Relaxed structures from a DFT study of an N dangling bond (backed by two Si) near the interface of SiO2 on Si3N4

They can include metastable forms and reference structures, such as a clean host or a free molecule. Learned potentials proposed many of the starting structures, and made any amorphous part.

A periodic cell (H21N162O150Si194, charge -1), relaxed in HSE06:
527
Lattice="11.3 11.3 0 -11.3 11.3 0 0.0291 0.0511 25.4063" pbc="T T T"
O -5.009 10.14 0.131
O 6.301 10.145 0.148
Si -4.435 8.628 0.244
Si 6.866 8.625 0.251
Si -8.083 9.73 0.312
Si 3.217 9.726 0.315
O -0.796 10.588 0.321
O 10.491 10.591 0.33
O -2.288 5.899 0.361
N 1.787 6.475 0.354
N -0.586 7.87 0.436
O -2.286 17.209 0.355
N 1.793 17.776 0.351
N -0.583 19.172 0.439
Si -1.671 2.254 0.703
Si -1.66 13.573 0.693
O 5 5.916 0.789
N -7.108 8.366 0.814
N 4.193 8.366 0.817
O 5.002 17.219 0.789
O -0.223 2.953 0.948
N 1.676 9.268 0.881
O -0.201 14.26 0.936
N 1.676 20.571 0.877
Si 1.15 2.033 1.067
N -7.525 11.146 1.086
N 3.777 11.143 1.093
Si 1.158 13.33 1.063
Si -5.162 16.092 1.09
Si 6.132 16.097 1.085
N -3.004 3.098 1.3
Si 3.483 3.838 1.332
Si -5.79 10.92 1.278
Si 5.507 10.909 1.294
N -2.983 14.424 1.285
Si 3.482 15.138 1.333
Si -1.291 6.619 1.415
Si -1.292 17.916 1.42
N -5.033 12.345 1.596
N 6.268 12.337 1.63
O 2.55 2.554 1.682
O 2.564 13.845 1.677
N -6.213 14.815 1.721
N 5.093 14.815 1.726
N -4.673 7.966 1.828
N 6.627 7.964 1.833
N -2.038 12.185 1.802
N 9.262 12.175 1.835
Si -0.686 11.145 1.88
Si 10.621 11.131 1.889
N -0.098 5.513 2.01
Si 1.523 6.139 1.977
N -0.093 16.816 2.011
Si 1.522 17.438 1.975
Si -3.527 12.922 2.06
Si 7.773 12.9 2.086
N 0.676 0.888 2.216
N 0.679 12.189 2.212
N 2.714 4.971 2.342
N 2.717 16.269 2.339
N -4.187 5.286 2.43
Si -6.266 8.425 2.376
Si 5.034 8.415 2.381
N -4.186 16.584 2.431
Si 1.296 9.202 2.577
Si 1.31 20.499 2.577
Si -5.763 13.46 2.726
Si 5.516 13.458 2.728
Si -3.267 3.897 2.811
N -0.323 9.783 2.846
N -6.094 10.063 2.794
N 5.2 10.056 2.807
Si -3.262 15.19 2.829
N -2.152 7.111 2.899
H -1.037 9.072 2.949
Si -7.541 11.031 2.884
Si 3.751 11.021 2.89
N -2.15 18.415 2.899
N -0.313 21.075 2.855
Si -3.907 6.927 2.955
Si -3.904 18.216 2.961
H -1.022 20.356 2.951
N 1.466 7.551 3.081
N 1.486 18.851 3.078
N -4.223 13.851 3.373
N 7.072 13.85 3.419
Si -0.322 4.622 3.463
H 3.629 6.875 3.467
N -8.913 10.19 3.512
N 2.376 10.188 3.515
Si -0.329 15.922 3.47
H 3.609 18.215 3.475
N -6.994 12.572 3.626
N 4.305 12.567 3.635
N 0.872 3.426 3.741
N -1.812 3.85 3.745
N -6.893 7.492 3.687
N 4.396 7.49 3.69
N 0.876 14.729 3.738
N -1.805 15.162 3.745
Si 0.713 1.694 3.832
Si 0.693 13.001 3.827
Si 2.375 15.543 3.849
Si 2.378 4.239 3.85
H -1.564 1.886 4.109
H -1.581 13.232 4.159
N -0.833 1.281 4.448
N -0.852 12.584 4.428
Si -1.649 6.723 4.537
Si -1.653 18.001 4.539
N -0.144 5.999 4.646
N -4.478 7.381 4.578
N 6.817 7.386 4.579
N -0.134 17.312 4.64
N 2.406 5.665 4.732
Si 1.34 6.92 4.725
N 2.416 16.97 4.73
Si 1.342 18.222 4.725
N -9.335 12.443 4.901
N 1.953 12.446 4.897
N 3.424 3.525 4.995
N 3.431 14.827 4.99
N -2.867 5.559 5.113
Si -9.403 10.72 5.101
Si 1.874 10.724 5.099
Si -7.763 13.161 5.105
Si 3.514 13.163 5.103
N -2.869 16.851 5.102
Si -6.06 7.206 5.159
Si 5.238 7.206 5.159
H 7.415 13.765 5.204
Si -2.274 4.026 5.461
Si -2.321 15.278 5.492
N 0.305 10.428 5.665
N 0.328 21.713 5.673
N -2.04 7.782 5.847
Si -1.054 11.641 5.779
Si 10.283 11.605 5.779
N -2.044 19.077 5.843
Si -3.518 6.854 5.922
N -3.208 13.989 5.949
Si -3.52 18.135 5.915
Si 3.308 4.988 5.958
N 4.859 5.672 6.018
N 8.06 14.015 5.962
Si 3.308 16.288 5.957
N 4.869 16.963 6.016
N 1.852 7.696 6.212
N -8.229 10.143 6.243
N 3.055 10.145 6.239
N 1.862 18.996 6.213
N -2.391 10.68 6.275
N 8.919 10.681 6.271
H -0.456 5.005 6.37
H -5.75 10.662 6.415
H 5.538 10.671 6.421
H -0.469 16.368 6.384
N 5.054 8.282 6.549
N -6.238 8.271 6.553
N -1.13 4.306 6.657
N -7.131 12.831 6.687
N 4.168 12.835 6.681
N -1.137 15.664 6.66
Si -7.945 8.525 6.798
Si 3.347 8.525 6.793
Si -2.014 9.093 6.893
Si -2.016 20.378 6.887
Si -7.013 11.134 6.97
Si 4.265 11.132 6.967
N -0.572 0.848 7.318
N -0.584 12.158 7.317
N 2.278 5.168 7.37
N -4.3 6.555 7.395
Si 0.335 10.653 7.368
N 2.29 16.466 7.373
Si -5.507 16.559 7.425
Si 5.791 16.572 7.429
N -4.309 17.857 7.39
Si 0.351 21.934 7.379
Si -3.805 13.804 7.455
Si 7.464 13.789 7.551
N 6.06 14.842 7.65
Si 1.83 6.79 7.739
N -3.61 9.163 7.741
N 7.685 9.164 7.733
Si -3.334 10.91 7.742
Si 7.975 10.893 7.741
N -5.24 14.848 7.654
Si 1.837 18.088 7.739
Si -4.974 8.139 7.848
Si 6.32 8.132 7.839
N -0.545 9.288 7.946
N -4.517 12.17 7.92
N 6.791 12.169 7.913
N -0.548 20.582 7.948
N -9.674 11.503 8.142
N 1.613 11.516 8.141
Si -6.603 13.848 8.084
Si 4.67 13.847 8.083
Si -1.045 3.791 8.245
Si -1.072 15.113 8.232
N 0.588 3.154 8.273
N 3.162 7.693 8.323
N 0.575 14.463 8.272
N 3.169 18.99 8.326
Si 0.533 1.49 8.408
Si 0.509 12.804 8.412
N -2.374 2.714 8.505
N -2.379 14.033 8.542
Si 1.964 4.06 8.626
Si 1.948 15.36 8.626
N -7.084 10.842 8.699
N 4.203 10.848 8.694
N 4.9 5.545 8.842
N 4.907 16.841 8.848
N 0.584 6.953 8.939
N -8.029 14.384 8.876
N 3.262 14.388 8.88
N 0.591 18.247 8.936
N -2.429 11.171 9.185
N 8.871 11.162 9.181
Si -5.628 11.676 9.228
Si 5.654 11.671 9.227
Si 0.238 8.609 9.291
Si 0.24 19.898 9.291
Si 4.298 7.015 9.431
Si -8.703 10.966 9.426
Si 2.58 10.976 9.423
Si 4.301 18.315 9.436
N -5.681 8.144 9.462
N 5.614 8.15 9.456
N -1.075 4.856 9.589
Si -1.91 12.777 9.585
Si 9.408 12.755 9.574
N -1.089 16.183 9.59
H -6.022 16.287 9.597
H 5.278 16.281 9.605
N -6.21 13.154 9.714
N 5.09 13.158 9.704
N 1.689 9.55 9.861
N 1.691 20.846 9.86
N -0.214 1.262 9.966
N -0.223 12.567 9.975
H -1.927 4.842 10.127
N 1.711 4.831 10.159
Si 0.251 5.742 10.196
H -1.871 16.023 10.207
N 1.711 16.133 10.161
Si 0.244 17.04 10.197
N -4.836 10.648 10.303
N 6.46 10.653 10.293
Si -7.735 13.593 10.406
Si 3.558 13.595 10.409
Si -3.249 11.178 10.671
Si 8.046 11.182 10.668
N -8.896 12.291 10.664
N 2.404 12.293 10.667
Si -5.43 9.139 10.836
Si 5.868 9.139 10.832
N -0.394 8.681 10.887
N -0.393 19.975 10.885
N 3.865 6.493 11.027
H -2.498 7.038 11.038
N -2.869 12.869 10.993
N 8.441 12.876 10.972
N 3.868 17.791 11.03
H -2.503 18.336 11.044
Si 2.931 5.021 11.342
Si 2.928 16.322 11.342
Si 0.656 0.853 11.361
Si 0.646 12.156 11.364
Si 1.174 9.211 11.456
Si 1.175 20.507 11.455
N -7.634 14.773 11.708
N 3.669 14.775 11.707
N -0.128 6.252 11.835
Si -1.322 7.538 11.763
N -0.127 17.55 11.84
Si -1.324 18.832 11.763
O -4.256 8.737 11.922
O 7.05 8.745 11.913
N -6.826 9.168 11.91
N 4.477 9.169 11.909
N -2.591 10.745 12.23
N 8.705 10.757 12.222
Si -7.533 7.634 12.31
Si 3.767 7.635 12.308
N -10.352 10.67 12.268
N 0.95 10.674 12.271
N 2.041 8.017 12.395
N 2.042 19.315 12.398
Si -2.218 12.457 12.492
Si 9.085 12.467 12.48
N -0.511 1.587 12.589
N -0.515 12.883 12.598
O 2.239 5.42 12.772
O 2.241 16.719 12.776
Si 1.158 6.617 12.925
O -5.696 16.037 12.934
O 5.607 16.035 12.934
Si 1.158 17.915 12.928
Si -3.861 9.934 12.993
Si 7.442 9.936 12.989
N -5.21 11.057 13.034
N 6.092 11.06 13.028
Si -6.773 14.83 13.246
Si 4.527 14.832 13.246
N -1.684 8.16 13.318
Si -6.684 10.235 13.307
Si 4.618 10.238 13.306
N -1.686 19.465 13.315
H -1.128 8.987 13.507
O -8.032 11.115 13.514
O 3.271 11.117 13.514
H -1.119 20.282 13.512
O -5.886 13.541 13.592
O 5.412 13.54 13.588
N -6.639 7.05 13.749
N 4.661 7.053 13.747
O -3.254 12.924 13.681
O 8.044 12.938 13.661
Si -9.593 10.741 13.786
Si 1.709 10.744 13.788
Si -5.287 5.961 13.909
O -3.839 6.748 13.891
Si 6.514 12.444 13.945
Si -5.288 17.262 13.907
O -3.842 18.053 13.888
Si -4.788 12.441 13.953
Si 0.117 1.877 14.126
Si 0.119 13.177 14.131
O 1.176 3.086 14.201
O 1.183 14.382 14.197
O 0.846 6.884 14.507
Si -2.885 7.941 14.514
O 0.843 18.183 14.509
Si -2.884 19.242 14.512
O 3.596 3.728 14.608
N -3.728 9.439 14.644
N 7.575 9.443 14.64
O -10.362 11.869 14.613
O 0.94 11.868 14.62
O 3.599 15.03 14.609
O 1.521 9.428 14.675
O 1.515 20.728 14.677
N -6.448 9.543 14.893
N 4.857 9.546 14.891
O -1.047 2.142 15.193
Si -6.777 7.916 15.236
Si 4.525 7.919 15.236
O -1.039 13.453 15.201
O -5.097 5.161 15.318
O -5.097 16.464 15.317
Si 2.243 3.29 15.415
Si 1.539 8.022 15.449
Si 2.244 14.591 15.415
O -4.908 11.828 15.467
O 6.401 11.832 15.46
Si 1.537 19.322 15.45
Si -5.012 10.189 15.621
Si 6.293 10.194 15.618
O 3.058 7.631 15.824
O 3.055 18.929 15.823
O -2.185 7.76 15.958
O -2.187 19.061 15.956
O -8.879 13.179 16.248
O 2.423 13.18 16.25
O -5.665 7.396 16.326
O 5.636 7.399 16.326
O 1.534 4.368 16.453
O 1.533 15.669 16.451
Si -4.964 5.969 16.706
Si -4.964 17.271 16.706
Si -1.053 1.982 16.791
O -0.794 5.796 16.831
Si -1.051 13.288 16.798
O -0.795 17.096 16.831
O 0.833 8.239 16.878
O 0.832 19.54 16.879
Si -1.998 6.792 17.233
O -5.141 9.963 17.235
O 6.166 9.968 17.232
O -2.54 12.85 17.168
O 8.76 12.843 17.166
Si -1.998 18.093 17.232
O 0.093 0.964 17.273
O -3.473 6.1 17.331
O 0.094 12.266 17.278
O -3.474 17.402 17.331
Si 0.214 4.665 17.392
Si -9.601 12.197 17.373
Si 1.699 12.197 17.374
Si 0.216 15.968 17.394
O -0.717 3.365 17.513
O -9.327 10.575 17.488
O 1.972 10.576 17.487
O -0.713 14.668 17.525
O -5.819 16.423 17.74
O 5.481 16.423 17.741
Si 1.224 9.251 18.096
Si 1.226 20.55 18.098
O -6.607 14.095 18.389
O 4.697 14.091 18.384
Si -5.455 10.768 18.612
Si 5.848 10.768 18.61
Si -3.318 13.085 18.551
Si 7.984 13.085 18.55
O -4.015 14.547 18.598
O 7.288 14.548 18.593
O -1.638 7.51 18.654
O -0.203 9.691 18.73
O -4.452 11.996 18.703
O 6.848 11.998 18.708
O -9.025 12.868 18.732
O 2.278 12.867 18.733
Si -5.487 15.212 18.739
Si 5.815 15.21 18.736
O -1.638 18.812 18.653
O -0.2 20.991 18.735
O -6.907 11.464 18.761
O 4.394 11.462 18.757
O 0.592 5.081 18.891
O 0.599 16.39 18.89
Si -7.462 12.941 19.137
Si 3.841 12.94 19.134
O 2.1 8.402 19.192
O 2.104 19.7 19.191
Si -1.318 8.841 19.544
Si -1.317 20.142 19.546
O -2.244 12.792 19.712
O 9.059 12.794 19.711
O -2.735 9.571 19.776
O 8.566 9.573 19.776
O -5.257 9.836 19.928
O 6.045 9.835 19.925
O 3.838 6.567 20.212
O -5.55 15.935 20.174
O 5.753 15.93 20.173
O 3.842 17.865 20.211
Si 0.741 4.964 20.492
Si 2.505 7.471 20.477
Si 0.745 16.265 20.491
Si 2.509 18.769 20.477
O 1.846 3.808 20.72
O -7.376 13.404 20.68
O 3.931 13.404 20.677
O 1.852 15.11 20.714
O 1.313 6.436 20.909
Si -3.925 9.838 20.857
Si 7.375 9.837 20.856
O 1.318 17.736 20.912
O -0.692 8.741 21.049
Si 4.843 5.617 21.082
Si 4.846 16.913 21.079
O -0.695 20.041 21.052
Si -2.325 12.285 21.245
Si 8.975 12.284 21.244
O -0.644 4.539 21.279
O -0.638 15.838 21.276
Si 3.136 3.241 21.512
O -3.63 11.321 21.493
O 7.67 11.321 21.491
Si 3.139 14.54 21.508
O -1.06 11.352 21.608
O 10.241 11.354 21.608
O 2.869 8.451 21.724
O 2.873 19.75 21.722
O -2.331 2.401 22.032
O 3.999 4.54 21.955
O -5.503 6.533 21.977
O 5.791 6.539 21.979
O -4.033 8.707 22.009
O 7.266 8.708 22.009
O -2.327 13.702 22.03
O 4.003 15.837 21.954
Si -0.463 9.949 22.141
Si -0.461 21.25 22.141
O -10.183 10.254 22.365
O 1.114 10.255 22.37
Si -1.256 3.55 22.454
Si -1.252 14.852 22.455
O -8.641 13.767 22.819
O 2.662 13.763 22.813
Si -4.49 7.401 22.88
Si 6.809 7.402 22.882
O -0.011 2.69 22.994
Si -9.116 9.2 22.97
Si 2.183 9.2 22.972
O -0.007 13.989 22.992
O -3.211 6.484 23.278
O -3.214 17.786 23.278
O -1.174 9.453 23.498
O -1.167 20.762 23.503
Si 1.407 2.95 23.686
O -1.975 4.33 23.679
O 1.45 4.628 23.745
Si 1.411 14.243 23.685
O -1.972 15.638 23.673
O 1.457 15.921 23.747
O 1.269 8.144 23.799
O 1.27 19.445 23.797
O 3.671 6.547 24.017
O 3.674 17.845 24.013
O -8.084 9.823 24.063
O 3.214 9.823 24.067
Si -2.967 5.362 24.437
N -5.19 7.782 24.394
N 6.108 7.789 24.395
Si -2.968 16.663 24.439
Si 2.533 5.509 24.591
Si 2.537 16.807 24.591
H -1.743 13.15 24.721
H 9.534 13.128 24.735
O 1.494 1.897 24.912
O 1.51 13.188 24.908
O -4.374 4.762 25.02
O -4.379 16.07 25.015
Si -6.596 7.165 25.14
Si 4.706 7.162 25.143
Si -1.344 9.272 25.092
Si -1.344 20.568 25.095
O 3.337 4.237 25.19
O 3.351 15.54 25.19
O 8.435 8.889 25.346
Si 1.07 7.994 25.392
O -2.863 8.888 25.351
Si 1.071 19.293 25.391
